Relaxed surfaces of La2C3N6 (C2/m)

Miller indices refer to the conventional cell with roughly a = 15.0 Å, b = 4.0 Å, c = 5.4 Å, beta = 96.0°. A slab's termination, or an adsorbate's site, needn't be the most stable one. Unless it was free, the lattice is the bulk crystal's, which may come from another functional.

A (100) slab (6 C, 4 La and 12 N atoms), relaxed in r2SCAN:
22
Lattice="4.0839 0 0 0 5.3677 0 0 0 28.8511" pbc="T T F"
N 0 0.507 7.971
C 0 1.734 8.033
N 0 2.961 8.079
La 2.042 4.454 8.628
N 2.042 0.65 10.558
C 2.042 1.869 10.65
N 2.042 3.092 10.752
La 2.042 4.669 12.697
N 0 0.824 13.071
C 0 2.023 13.257
N 0 3.24 13.49
N 2.042 4.88 15.361
C 2.042 0.73 15.594
N 2.042 1.929 15.78
La 0 3.452 16.154
N 0 5.029 18.099
C 0 0.884 18.201
N 0 2.103 18.293
La 0 3.667 20.223
C 2.042 1.019 20.818
N 2.042 5.16 20.772
N 2.042 2.246 20.88
